Relaxed structures from a DFT study of the bcc W(110) / Os2Al3-type Ru2Al3(110) junction

They can include metastable forms and reference structures, such as a clean host or a free molecule. Learned potentials proposed many of the starting structures, and made any amorphous part.

The stack (45 Al, 30 Ru and 65 W atoms), relaxed in r2SCAN under constraints:
140
Lattice="4.4166 0 0 -2.2083 21.0137 0 0 0 34" pbc="T T F"
W 2.208 0 6.5
W 0 1.616 6.5
W 2.208 3.233 6.5
W 0 4.849 6.5
W 2.208 6.466 6.5
W 0 8.082 6.5
W 2.208 9.699 6.5
W 0 11.315 6.5
W 2.208 12.932 6.5
W 0 14.548 6.5
W 2.208 16.164 6.5
W 0 17.781 6.5
W 2.208 19.397 6.5
W 0 0 8.738
W 2.208 1.616 8.738
W 0 3.233 8.738
W 2.208 4.849 8.738
W 0 6.466 8.738
W 2.208 8.082 8.738
W 0 9.699 8.738
W 2.208 11.315 8.738
W 0 12.932 8.738
W 2.208 14.548 8.738
W 0 16.164 8.738
W 2.208 17.781 8.738
W 0 19.397 8.738
W -0.011 1.614 10.979
W 2.188 3.236 10.97
W -0.024 4.846 10.965
W 2.185 6.47 10.965
W -0.02 8.081 10.969
W 2.198 9.702 10.979
W 0.002 11.321 10.978
W 2.226 12.933 10.987
W 0.028 14.551 10.997
W 2.242 16.165 10.989
W 0.028 17.779 10.996
W 2.226 19.397 10.988
W 0.002 21.008 10.977
W 4.411 0.019 13.202
W 2.185 1.63 13.213
W -0.049 3.248 13.186
W 2.158 4.85 13.194
W -0.051 6.466 13.195
W 2.16 8.069 13.186
W -0.023 9.687 13.213
W 2.204 11.297 13.203
W 0.041 12.915 13.23
W 2.277 14.542 13.244
W 0.07 16.165 13.222
W 2.277 17.787 13.244
W 0.039 19.416 13.231
W 2.197 0.107 15.409
W 2.108 3.262 15.378
W -0.096 4.863 15.441
W 2.113 6.453 15.442
W -0.1 8.055 15.378
W -0.011 11.21 15.412
W 2.36 16.165 15.427
W -0.056 1.695 15.464
W 2.154 9.622 15.463
W 2.305 12.852 15.464
W 0.144 14.508 15.523
W 0.143 17.823 15.521
W 2.303 19.48 15.465
Ru -0.346 3.42 17.627
Al 1.881 4.791 17.617
Al -0.327 6.524 17.616
Ru 1.862 7.893 17.628
Ru 3.861 0.459 17.706
Ru 1.649 10.853 17.708
Al 1.793 1.973 17.778
Al -0.418 9.34 17.779
Al -0.654 12.094 17.818
Ru -0.792 14.749 17.813
Ru -0.791 17.575 17.811
Al -0.65 20.232 17.816
Al 1.455 13.511 17.866
Al 1.367 16.162 17.94
Al 1.458 18.813 17.866
Al -0.459 4.87 19.839
Al 1.749 6.443 19.839
Ru 1.614 0.607 19.935
Al 3.893 2.111 19.94
Ru 1.747 3.645 19.851
Ru -0.462 7.668 19.852
Al 1.684 9.201 19.941
Ru -0.595 10.705 19.936
Al 1.584 11.931 20.006
Al -0.676 13.447 20.026
Ru 1.5 14.685 20.028
Ru 1.502 17.641 20.027
Al -0.675 18.879 20.024
Al 1.585 20.395 20.005
Al -0.714 16.163 20.068
Ru 3.828 0.673 22.136
Al 1.65 2.168 22.109
Ru 3.886 3.667 22.087
Al 1.678 4.897 22.086
Al -0.531 6.416 22.087
Ru 1.678 7.646 22.087
Al -0.559 9.145 22.109
Ru 1.619 10.64 22.136
Al -0.601 11.878 22.159
Al 1.588 13.423 22.18
Ru -0.633 14.673 22.174
Al 1.573 16.163 22.195
Ru -0.633 17.654 22.173
Al 1.588 18.904 22.179
Al -0.6 20.449 22.159
Ru 1.62 0.663 24.313
Al 3.829 2.154 24.313
Ru 1.62 3.646 24.313
Al 3.829 4.887 24.313
Al 1.62 6.427 24.313
Ru -0.588 7.668 24.313
Al 1.62 9.159 24.313
Ru -0.588 10.651 24.313
Al 1.62 11.891 24.313
Al -0.588 13.431 24.313
Ru 1.62 14.672 24.313
Al -0.588 16.164 24.313
Ru 1.62 17.655 24.313
Al -0.588 18.896 24.313
Al 1.62 20.436 24.313
Ru 3.829 0.663 26.494
Al 1.62 2.154 26.494
Ru 3.829 3.646 26.494
Al 1.62 4.887 26.494
Al -0.588 6.427 26.494
Ru 1.62 7.668 26.494
Al -0.588 9.159 26.494
Ru 1.62 10.651 26.494
Al -0.588 11.891 26.494
Al 1.62 13.431 26.494
Ru -0.588 14.672 26.494
Al 1.62 16.164 26.494
Ru -0.588 17.655 26.494
Al 1.62 18.896 26.494
Al -0.588 20.436 26.494

The stack (45 Al, 30 Ru and 65 W atoms), relaxed in r2SCAN under constraints:
140
Lattice="4.4166 0 0 -2.2083 21.0137 0 0 0 34" pbc="T T F"
W 2.208 0 6.5
W 0 1.616 6.5
W 2.208 3.233 6.5
W 0 4.849 6.5
W 2.208 6.466 6.5
W 0 8.082 6.5
W 2.208 9.699 6.5
W 0 11.315 6.5
W 2.208 12.932 6.5
W 0 14.548 6.5
W 2.208 16.164 6.5
W 0 17.781 6.5
W 2.208 19.397 6.5
W 0 0 8.738
W 2.208 1.616 8.738
W 0 3.233 8.738
W 2.208 4.849 8.738
W 0 6.466 8.738
W 2.208 8.082 8.738
W 0 9.699 8.738
W 2.208 11.315 8.738
W 0 12.932 8.738
W 2.208 14.548 8.738
W 0 16.164 8.738
W 2.208 17.781 8.738
W 0 19.397 8.738
W 0 1.62 10.954
W 2.208 3.23 10.954
W 0 4.849 10.951
W 2.208 6.469 10.954
W 0 8.08 10.955
W 2.208 9.707 10.971
W 0 11.318 10.985
W 2.208 12.939 11.007
W 0 14.551 11.022
W 2.208 16.161 11.02
W 0 17.773 11.007
W 2.209 19.397 10.982
W 0 21.007 10.97
W 0 0.032 13.198
W 2.207 1.648 13.171
W 0 3.251 13.161
W 2.208 4.849 13.179
W -0.001 6.448 13.161
W 2.209 8.051 13.171
W -0.001 9.669 13.2
W 2.208 11.287 13.207
W 0 19.428 13.204
W 0.001 12.927 13.278
W 2.207 14.548 13.29
W 0.001 16.166 13.285
W 2.208 17.787 13.274
W -0.001 1.751 15.402
W 2.209 3.303 15.366
W 2.207 6.392 15.366
W 0 7.942 15.398
W -0.001 11.136 15.395
W 2.208 19.574 15.391
W 2.209 0.159 15.455
W -0.001 4.847 15.452
W 2.207 9.535 15.455
W 2.209 12.767 15.506
W -0.003 14.411 15.53
W 2.211 16.314 15.518
W -0.001 17.95 15.505
Al -0.003 0.302 17.62
Al 2.206 1.973 17.64
Ru -0.002 3.328 17.605
Ru -0.003 6.359 17.605
Al 2.205 7.712 17.643
Al -0.002 9.374 17.623
Al 2.206 4.843 17.719
Ru 2.206 10.682 17.697
Ru -0.004 20.001 17.689
Al -0.004 12.076 17.884
Ru 2.203 13.54 17.867
Ru -0.004 17.134 17.856
Al 2.205 18.603 17.87
Al -0.005 14.669 18.094
Al 2.204 16.006 18.079
Ru 2.204 3.293 19.83
Ru 2.204 6.382 19.831
Al 2.204 0.509 19.878
Al -0.004 2.061 19.856
Al -0.004 4.838 19.883
Al -0.004 7.613 19.859
Al 2.204 9.162 19.884
Ru -0.004 10.373 19.913
Ru 2.204 20.31 19.906
Al 2.204 11.877 20.035
Al -0.005 18.806 20.028
Ru -0.005 13.329 20.086
Ru 2.203 17.352 20.078
Al 2.203 14.572 20.164
Al -0.005 16.115 20.163
Al -0.006 0.585 22.113
Al 2.203 2.103 22.097
Ru -0.006 3.33 22.084
Al 2.202 4.835 22.069
Ru -0.006 6.339 22.084
Al 2.202 7.566 22.099
Al -0.006 9.084 22.117
Ru 2.202 10.32 22.125
Ru -0.006 20.363 22.121
Al -0.006 11.803 22.187
Ru 2.202 13.293 22.21
Al -0.006 14.55 22.231
Al 2.202 16.136 22.23
Ru -0.006 17.391 22.209
Al 2.202 18.881 22.182
Al 2.201 0.562 24.323
Al -0.008 2.102 24.323
Ru 2.201 3.343 24.323
Al -0.008 4.834 24.323
Ru 2.201 6.326 24.323
Al -0.008 7.567 24.323
Al 2.201 9.107 24.323
Ru -0.008 10.347 24.323
Al 2.201 11.839 24.323
Ru -0.008 13.33 24.323
Al 2.201 14.571 24.323
Al -0.008 16.111 24.323
Ru 2.201 17.352 24.323
Al -0.008 18.844 24.323
Ru 2.201 20.335 24.323
Al -0.008 0.562 26.504
Al 2.201 2.102 26.504
Ru -0.008 3.343 26.504
Al 2.201 4.834 26.504
Ru -0.008 6.326 26.504
Al 2.201 7.567 26.504
Al -0.008 9.107 26.504
Ru 2.201 10.347 26.504
Al -0.008 11.839 26.504
Ru 2.201 13.33 26.504
Al -0.008 14.571 26.504
Al 2.201 16.111 26.504
Ru -0.008 17.352 26.504
Al 2.201 18.844 26.504
Ru -0.008 20.335 26.504

The stack (45 Al, 30 Ru and 65 W atoms), relaxed in r2SCAN under constraints:
140
Lattice="4.4166 0 0 -2.2083 21.0137 0 0 0 34" pbc="T T F"
W 2.208 0 6.5
W 0 1.616 6.5
W 2.208 3.233 6.5
W 0 4.849 6.5
W 2.208 6.466 6.5
W 0 8.082 6.5
W 2.208 9.699 6.5
W 0 11.315 6.5
W 2.208 12.932 6.5
W 0 14.548 6.5
W 2.208 16.164 6.5
W 0 17.781 6.5
W 2.208 19.397 6.5
W 0 0 8.738
W 2.208 1.616 8.738
W 0 3.233 8.738
W 2.208 4.849 8.738
W 0 6.466 8.738
W 2.208 8.082 8.738
W 0 9.699 8.738
W 2.208 11.315 8.738
W 0 12.932 8.738
W 2.208 14.548 8.738
W 0 16.164 8.738
W 2.208 17.781 8.738
W 0 19.397 8.738
W 2.244 0 10.987
W 0.025 1.618 10.999
W 2.217 3.232 10.994
W -0.006 4.842 10.982
W 2.191 6.462 10.971
W -0.026 8.077 10.964
W 2.18 9.698 10.962
W -0.026 11.319 10.964
W 2.191 12.935 10.97
W -0.005 14.554 10.981
W 2.217 16.164 10.994
W 0.025 17.778 10.998
W 2.244 19.396 10.987
W 0.082 0.011 13.211
W 0.016 3.249 13.243
W 2.197 4.852 13.216
W -0.039 6.478 13.191
W 2.146 8.09 13.182
W -0.062 9.698 13.193
W 2.146 11.306 13.183
W -0.037 12.918 13.19
W 2.199 14.543 13.216
W 0.017 16.147 13.242
W 0.082 19.385 13.211
W 2.272 1.622 13.254
W 2.273 17.773 13.254
W -0.044 4.969 15.448
W 2.121 6.552 15.411
W -0.124 8.138 15.378
W -0.124 11.257 15.379
W 2.122 12.841 15.409
W -2.019 19.416 15.416
W 0.191 20.99 15.413
W 0.118 1.67 15.512
W 2.221 3.279 15.493
W 2.092 9.697 15.463
W -0.041 14.425 15.45
W 2.221 16.114 15.492
W 0.12 17.726 15.512
Ru 1.773 8.169 17.624
Ru 1.768 11.219 17.626
Al 1.667 5.242 17.7
Al -0.471 6.82 17.671
Al -0.42 9.694 17.743
Al -0.477 12.566 17.674
Al 1.661 14.139 17.703
Ru 3.42 1.161 17.776
Ru 3.797 3.977 17.758
Ru -0.625 15.403 17.76
Ru -0.998 18.217 17.779
Al 1.115 19.479 17.769
Al -1.092 20.914 17.769
Al 1.397 2.579 18.011
Al 1.391 16.802 18.01
Al 3.779 5.396 19.919
Al 1.609 6.935 19.895
Ru -0.578 8.161 19.862
Al 1.644 9.691 19.892
Ru -0.58 11.222 19.863
Al 1.607 12.447 19.897
Al -0.641 13.986 19.922
Ru 1.352 1.138 20.003
Al 3.653 2.653 20.044
Ru 1.55 4.171 19.963
Ru 1.547 15.211 19.965
Al -0.765 16.729 20.046
Ru 1.351 18.243 20.004
Al -0.852 19.461 20
Al 1.357 20.934 19.999
Ru 3.738 4.191 22.133
Al 1.54 5.437 22.137
Al -0.651 6.964 22.109
Ru 1.566 8.194 22.096
Al -0.637 9.691 22.082
Ru 1.565 11.187 22.097
Al -0.652 12.417 22.11
Al 1.539 13.945 22.138
Ru -0.68 15.19 22.134
Ru 3.655 1.19 22.161
Al 1.486 2.69 22.157
Al 1.485 16.692 22.158
Ru -0.762 18.191 22.162
Al 1.448 19.435 22.183
Al -0.76 20.96 22.183
Ru 1.513 1.194 24.311
Al 3.721 2.686 24.311
Ru 1.513 4.177 24.311
Al 3.721 5.418 24.311
Al 1.513 6.958 24.311
Ru -0.695 8.199 24.311
Al 1.513 9.69 24.311
Ru -0.695 11.182 24.311
Al 1.513 12.423 24.311
Al -0.695 13.963 24.311
Ru 1.513 15.204 24.311
Al -0.695 16.695 24.311
Ru 1.513 18.186 24.311
Al -0.695 19.427 24.311
Al 1.513 20.967 24.311
Ru 3.721 1.194 26.492
Al 1.513 2.686 26.492
Ru 3.721 4.177 26.492
Al 1.513 5.418 26.492
Al -0.695 6.958 26.492
Ru 1.513 8.199 26.492
Al -0.695 9.69 26.492
Ru 1.513 11.182 26.492
Al -0.695 12.423 26.492
Al 1.513 13.963 26.492
Ru -0.695 15.204 26.492
Al 1.513 16.695 26.492
Ru -0.695 18.186 26.492
Al 1.513 19.427 26.492
Al -0.695 20.967 26.492

The stack (45 Al, 30 Ru and 64 W atoms), relaxed in r2SCAN under constraints:
139
Lattice="4.4166 0 0 -2.2083 21.0137 0 0 0 34" pbc="T T F"
W 2.208 0 6.5
W 0 1.616 6.5
W 2.208 3.233 6.5
W 0 4.849 6.5
W 2.208 6.466 6.5
W 0 8.082 6.5
W 2.208 9.699 6.5
W 0 11.315 6.5
W 2.208 12.932 6.5
W 0 14.548 6.5
W 2.208 16.164 6.5
W 0 17.781 6.5
W 2.208 19.397 6.5
W 0 0 8.738
W 2.208 1.616 8.738
W 0 3.233 8.738
W 2.208 4.849 8.738
W 0 6.466 8.738
W 2.208 8.082 8.738
W 0 9.699 8.738
W 2.208 11.315 8.738
W 0 12.932 8.738
W 2.208 14.548 8.738
W 0 16.164 8.738
W 2.208 17.781 8.738
W 0 19.397 8.738
W 2.21 0.006 11.012
W 0.005 1.616 11.041
W 2.215 3.227 11.002
W 0.005 4.84 10.997
W 2.212 6.467 10.973
W 0.001 8.077 10.959
W 2.208 9.703 10.951
W -0.002 11.311 10.951
W 2.205 12.934 10.951
W -0.004 14.554 10.954
W 2.206 16.169 10.959
W -0.002 17.792 10.981
W 2.207 19.407 11.002
W 0.016 3.265 13.246
W 2.219 4.877 13.247
W 0.008 6.504 13.189
W 2.211 8.115 13.185
W -0.001 9.717 13.173
W 2.202 11.324 13.156
W -0.008 12.92 13.174
W 2.196 14.528 13.16
W -0.007 16.132 13.176
W 2.2 17.75 13.22
W -0.003 19.357 13.233
W -2.197 20.993 13.28
W 2.22 1.617 13.365
W -0.013 11.347 15.346
W -0.028 14.444 15.349
W 2.225 6.612 15.362
W 0.005 8.184 15.443
W 2.204 9.791 15.417
W 2.19 12.912 15.438
W 2.185 16.037 15.401
W 2.249 3.451 15.472
W 0.021 4.98 15.483
W -0.025 17.605 15.46
W 2.192 19.299 15.46
W -0.008 20.838 15.474
Al 0.024 1.715 15.621
Ru 0.038 6.844 17.619
Al 2.226 8.219 17.586
Al -0.012 9.976 17.598
Ru 2.18 11.351 17.572
Ru 2.114 14.392 17.571
Al -0.133 15.75 17.611
Al 2 17.475 17.608
Ru 1.462 0.661 17.654
Ru 0.261 3.842 17.685
Al -0.057 12.86 17.685
Ru -0.254 18.764 17.691
Al 2.319 5.427 17.754
Al 2.58 2.731 17.933
Al 1.633 20.303 17.883
Ru 2.204 7.182 19.83
Al -0.012 8.405 19.798
Al 2.18 10.013 19.792
Ru -0.037 11.26 19.773
Al 2.14 12.822 19.838
Ru -0.104 14.379 19.776
Al 2.09 15.617 19.81
Al -0.145 17.169 19.839
Ru 2.232 4.18 19.938
Al 0.02 5.653 19.927
Ru 2.051 18.394 19.885
Ru 4.31 0.31 20.045
Al -0.009 2.914 19.981
Al -0.15 19.855 20.028
Al 2.117 1.486 20.064
Ru -0.037 7.27 22.047
Al 2.169 8.507 22.03
Al -0.048 10.044 22.019
Ru 2.156 11.277 22.013
Al -0.071 12.792 22.002
Ru 2.119 14.305 22.017
Al -0.095 15.532 22.04
Al 2.154 3.054 22.148
Ru -0.041 4.279 22.094
Al 2.177 5.777 22.08
Al 2.104 17.06 22.053
Ru -0.108 18.296 22.081
Al 2.1 19.788 22.122
Ru 2.116 0.255 22.152
Al -0.083 1.522 22.167
Ru 4.347 0.269 24.251
Al 2.138 1.51 24.251
Al -0.07 3.05 24.251
Ru 2.138 4.29 24.251
Al -0.07 5.782 24.251
Ru 2.138 7.273 24.251
Al -0.07 8.514 24.251
Al 2.138 10.054 24.251
Ru -0.07 11.295 24.251
Al 2.138 12.787 24.251
Ru -0.07 14.278 24.251
Al 2.138 15.519 24.251
Al -0.07 17.059 24.251
Ru 2.138 18.3 24.251
Al -0.07 19.791 24.251
Ru 2.138 0.269 26.432
Al -0.07 1.51 26.432
Al 2.138 3.05 26.432
Ru -0.07 4.29 26.432
Al 2.138 5.782 26.432
Ru -0.07 7.273 26.432
Al 2.138 8.514 26.432
Al -0.07 10.054 26.432
Ru 2.138 11.295 26.432
Al -0.07 12.787 26.432
Ru 2.138 14.278 26.432
Al -0.07 15.519 26.432
Al 2.138 17.059 26.432
Ru -0.07 18.3 26.432
Al 2.138 19.791 26.432

One of the parted halves (65 W atoms), relaxed in r2SCAN with the first 26 atoms held:
65
Lattice="4.4166 0 0 -2.2083 21.0137 0 0 0 34" pbc="T T F"
W 2.208 0 6.5
W 0 1.616 6.5
W 2.208 3.233 6.5
W 0 4.849 6.5
W 2.208 6.466 6.5
W 0 8.082 6.5
W 2.208 9.699 6.5
W 0 11.315 6.5
W 2.208 12.932 6.5
W 0 14.548 6.5
W 2.208 16.164 6.5
W 0 17.781 6.5
W 2.208 19.397 6.5
W 0 0 8.738
W 2.208 1.616 8.738
W 0 3.233 8.738
W 2.208 4.849 8.738
W 0 6.466 8.738
W 2.208 8.082 8.738
W 0 9.699 8.738
W 2.208 11.315 8.738
W 0 12.932 8.738
W 2.208 14.548 8.738
W 0 16.164 8.738
W 2.208 17.781 8.738
W 0 19.397 8.738
W 2.209 0 10.978
W 0 1.617 10.978
W 2.209 3.233 10.978
W 0 4.85 10.978
W 2.209 6.466 10.978
W 0 8.082 10.978
W 2.209 9.699 10.978
W 0 11.315 10.978
W 2.209 12.932 10.978
W 0 14.548 10.978
W 2.209 16.165 10.978
W 0 17.781 10.978
W 2.209 19.397 10.978
W 0.001 0 13.221
W 2.209 1.617 13.221
W 0.001 3.233 13.221
W 2.209 4.85 13.221
W 0 6.466 13.221
W 2.209 8.082 13.221
W 0.001 9.699 13.221
W 2.209 11.316 13.221
W 0.001 12.932 13.221
W 2.209 14.549 13.221
W 0.001 16.165 13.221
W 2.209 17.781 13.221
W 0.001 19.397 13.221
W 2.21 0.001 15.381
W 0.001 1.616 15.381
W 2.209 3.232 15.381
W 0.001 4.849 15.381
W 2.209 6.466 15.381
W 0.001 8.083 15.382
W 2.209 9.699 15.381
W 0.001 11.315 15.381
W 2.21 12.93 15.381
W 0.001 14.547 15.381
W 2.209 16.165 15.38
W 0.001 17.782 15.381
W 2.209 19.398 15.381

One of the parted halves (45 Al and 30 Ru atoms), relaxed in r2SCAN with the first 30 atoms held:
75
Lattice="4.4166 0 0 -2.2083 21.0137 0 0 0 34" pbc="T T F"
Ru 1.513 1.194 24.311
Al 3.721 2.686 24.311
Ru 1.513 4.177 24.311
Al 3.721 5.418 24.311
Al 1.513 6.958 24.311
Ru -0.695 8.199 24.311
Al 1.513 9.69 24.311
Ru -0.695 11.182 24.311
Al 1.513 12.423 24.311
Al -0.695 13.963 24.311
Ru 1.513 15.204 24.311
Al -0.695 16.695 24.311
Ru 1.513 18.186 24.311
Al -0.695 19.427 24.311
Al 1.513 20.967 24.311
Ru 3.721 1.194 26.492
Al 1.513 2.686 26.492
Ru 3.721 4.177 26.492
Al 1.513 5.418 26.492
Al -0.695 6.958 26.492
Ru 1.513 8.199 26.492
Al -0.695 9.69 26.492
Ru 1.513 11.182 26.492
Al -0.695 12.423 26.492
Al 1.513 13.963 26.492
Ru -0.695 15.204 26.492
Al 1.513 16.695 26.492
Ru -0.695 18.186 26.492
Al 1.513 19.427 26.492
Al -0.695 20.967 26.492
Al 1.51 5.465 17.694
Al -0.698 6.912 17.695
Al -0.697 12.47 17.695
Al 1.511 13.917 17.694
Al 1.511 19.474 17.694
Al -0.698 20.922 17.695
Ru 3.719 1.22 17.826
Ru 3.718 4.153 17.826
Ru 1.511 8.225 17.826
Ru 1.511 11.158 17.826
Ru -0.696 15.229 17.824
Ru -0.697 18.162 17.825
Al 1.51 2.686 17.871
Al -0.697 9.691 17.871
Al 1.512 16.695 17.871
Al 3.72 5.428 19.941
Al 1.511 6.95 19.941
Al 1.512 12.432 19.941
Al -0.697 13.954 19.941
Al -0.696 19.436 19.941
Al 1.512 20.959 19.942
Ru 1.512 1.169 19.968
Al 3.72 2.686 19.965
Ru 1.511 4.203 19.968
Ru -0.697 8.174 19.968
Al 1.512 9.691 19.965
Ru -0.697 11.208 19.968
Ru 1.512 15.178 19.968
Al -0.696 16.695 19.965
Ru 1.512 18.213 19.968
Ru 3.72 1.187 22.137
Al 1.512 2.686 22.123
Ru 3.72 4.185 22.137
Al 1.512 5.423 22.138
Al -0.696 6.954 22.138
Ru 1.512 8.192 22.137
Al -0.696 9.691 22.123
Ru 1.513 11.189 22.137
Al -0.695 12.427 22.138
Al 1.513 13.959 22.138
Ru -0.695 15.197 22.137
Al 1.512 16.695 22.123
Ru -0.696 18.194 22.137
Al 1.512 19.432 22.138
Al -0.696 20.963 22.138
